Relaxed structures: Ia-3 Lu2O3(110) on R32 Ga7Te10(01-12)

2 cells of Lu2O3(110) on 1 of Ga7Te10(01-12), with [001] along [01-1-1]; the film is strained by −0.1% and −0.7% in the plane and +0.4% along its normal. The learned potential PET-MAD placed the film on the substrate, for up to three pairs of terminations. DFT then relaxed up to 6 Å on each side of the interface, with the rest of the substrate held and the rest of the film rigid, and the same atoms of each slab alone.

The strained slab of Ia-3 Lu2O3(110) alone (80 Lu and 120 O atoms), relaxed in r2SCAN+rVV10:
200
Lattice="10.2237 0 0 0 14.3833 0 0 0 30.24" pbc="T T F"
O 7.405 2.41 6.759
O 7.257 5.79 6.832
O 2.293 9.602 6.759
O 2.146 12.982 6.832
Lu 3.555 0.17 6.969
O 4.39 2.139 7.029
O 2.873 6.04 6.987
Lu 8.667 7.361 6.97
O 9.502 9.331 7.03
O 7.984 13.232 6.987
Lu 3.541 4.094 7.188
Lu 8.637 4.071 7.154
Lu 3.525 11.263 7.154
Lu 8.653 11.285 7.188
Lu 8.653 0.816 7.342
O 10.088 2.492 7.348
Lu 3.541 8.008 7.342
O 4.976 9.684 7.348
O 9.974 5.866 7.388
O 4.862 13.057 7.387
Lu 6.079 2.491 8.433
Lu 0.967 9.683 8.433
O 2.583 0.565 8.735
O 2.148 3.86 8.673
O 4.885 4.376 8.72
Lu 1.374 5.908 8.75
O 7.695 7.756 8.735
O 7.26 11.051 8.673
O 9.996 11.567 8.72
Lu 6.485 13.1 8.75
Lu 6.448 5.891 8.829
Lu 1.336 13.083 8.829
O 10.02 0.192 8.974
O 7.25 0.745 8.971
O 7.649 4.002 9.013
O 4.908 7.384 8.974
O 2.139 7.937 8.971
O 2.537 11.194 9.013
Lu 0.979 2.056 9.081
Lu 6.091 9.248 9.081
O 10.037 5.964 10.321
O 4.925 13.156 10.321
O 5.032 2.129 10.396
Lu 3.583 3.841 10.439
O 10.143 9.321 10.396
Lu 8.695 11.032 10.439
O 9.684 2.458 10.588
O 4.573 9.649 10.588
Lu 3.589 0.49 10.677
Lu 8.678 0.5 10.664
O 2.578 5.737 10.717
Lu 3.567 7.692 10.664
Lu 8.7 7.682 10.677
O 7.69 12.928 10.717
Lu 8.681 4.335 10.901
O 7.235 6.05 10.897
Lu 3.569 11.527 10.901
O 2.124 13.242 10.897
O 2.255 2.23 10.983
O 7.367 9.421 10.983
Lu 1.028 6.119 12.22
Lu 6.14 13.311 12.22
O 10.13 0.26 12.3
O 4.563 4.194 12.311
O 5.018 7.451 12.3
O 9.675 11.385 12.311
O 7.358 0.829 12.375
O 2.247 8.021 12.375
Lu 0.692 2.291 12.467
Lu 5.787 2.296 12.464
Lu 0.676 9.488 12.464
Lu 5.804 9.482 12.467
O 4.572 0.399 12.621
O 7.365 3.769 12.556
O 10.132 4.324 12.634
O 9.684 7.591 12.621
O 2.253 10.961 12.556
O 5.02 11.516 12.634
Lu 6.132 5.662 12.712
Lu 1.02 12.854 12.712
Lu 8.677 0.275 14.039
O 2.259 2.366 13.96
Lu 3.565 7.467 14.039
O 7.371 9.557 13.96
O 2.118 5.739 14.051
O 7.23 12.931 14.051
O 7.679 6.057 14.202
O 2.567 13.248 14.202
Lu 3.579 4.097 14.284
Lu 8.692 4.097 14.284
Lu 3.58 11.289 14.284
Lu 8.691 11.289 14.284
O 9.706 2.135 14.367
O 4.595 9.327 14.367
Lu 3.592 0.728 14.528
O 5.039 2.457 14.517
Lu 8.704 7.919 14.528
O 10.151 9.648 14.517
O 4.899 5.832 14.608
O 10.011 13.024 14.608
O 7.701 0.599 15.947
Lu 1.027 2.532 15.856
O 7.251 3.869 15.934
O 2.589 7.79 15.947
Lu 6.139 9.724 15.856
O 2.139 11.061 15.934
O 10.017 4.426 16.014
O 4.906 11.618 16.014
Lu 1.37 5.899 16.104
Lu 6.465 5.9 16.101
Lu 1.353 13.092 16.101
Lu 6.482 13.09 16.104
O 4.912 0.175 16.19
O 10.024 7.367 16.19
O 2.141 0.744 16.27
Lu 6.13 2.072 16.346
O 2.598 4.002 16.257
O 7.253 7.935 16.27
Lu 1.018 9.263 16.346
O 7.71 11.194 16.257
O 4.909 5.957 17.6
O 10.021 13.149 17.6
O 10.153 2.128 17.681
Lu 8.699 3.865 17.67
O 5.041 9.32 17.681
Lu 3.587 11.056 17.67
O 4.58 2.459 17.838
O 9.691 9.651 17.838
Lu 3.58 0.498 17.919
Lu 8.691 0.5 17.919
Lu 3.579 7.692 17.919
Lu 8.691 7.689 17.919
O 7.693 5.729 18
O 2.581 12.921 18
O 7.362 2.235 18.24
Lu 3.571 4.325 18.167
O 2.119 6.064 18.158
O 2.251 9.427 18.24
Lu 8.683 11.517 18.167
O 7.231 13.256 18.158
Lu 6.115 6.125 19.513
Lu 1.003 13.316 19.513
O 5.046 0.265 19.569
O 9.694 4.207 19.58
O 10.158 7.457 19.569
O 4.583 11.398 19.58
O 2.253 0.83 19.658
Lu 0.674 2.294 19.733
O 7.365 8.022 19.658
Lu 5.786 9.486 19.733
Lu 5.811 2.316 19.758
O 2.253 3.772 19.838
Lu 0.699 9.508 19.758
O 7.365 10.963 19.838
O 9.64 0.406 19.946
O 5.001 4.33 19.926
O 4.529 7.598 19.946
O 10.113 11.522 19.926
Lu 1.048 5.65 19.974
Lu 6.159 12.841 19.974
Lu 3.598 0.294 21.326
O 7.397 2.4 21.274
O 7.272 5.73 21.29
Lu 8.71 7.486 21.326
O 2.285 9.592 21.274
O 2.16 12.921 21.29
O 2.581 6.03 21.545
O 7.693 13.222 21.545
Lu 8.731 4.107 21.624
Lu 3.619 11.299 21.624
O 4.632 2.128 21.652
Lu 3.594 4.037 21.723
O 9.744 9.32 21.652
Lu 8.705 11.229 21.723
O 10.215 2.462 21.806
O 5.103 9.653 21.806
O 10.042 5.849 21.934
O 4.93 13.041 21.934
Lu 8.719 0.714 21.971
Lu 3.607 7.906 21.971
Lu 6.262 2.614 23.102
Lu 1.151 9.806 23.102
O 2.622 0.613 23.2
O 5.057 4.411 23.161
O 7.734 7.804 23.2
O 10.169 11.602 23.161
Lu 1.386 5.913 23.27
Lu 6.532 5.888 23.288
Lu 1.42 13.079 23.288
Lu 6.498 13.105 23.27
O 2.057 3.922 23.399
O 7.168 11.114 23.399
O 10.126 0.258 23.488
Lu 1.143 1.99 23.489
O 7.788 4.093 23.547
O 5.014 7.449 23.488
Lu 6.254 9.182 23.489
O 2.676 11.284 23.547
O 7.052 0.699 23.565
O 1.94 7.891 23.565
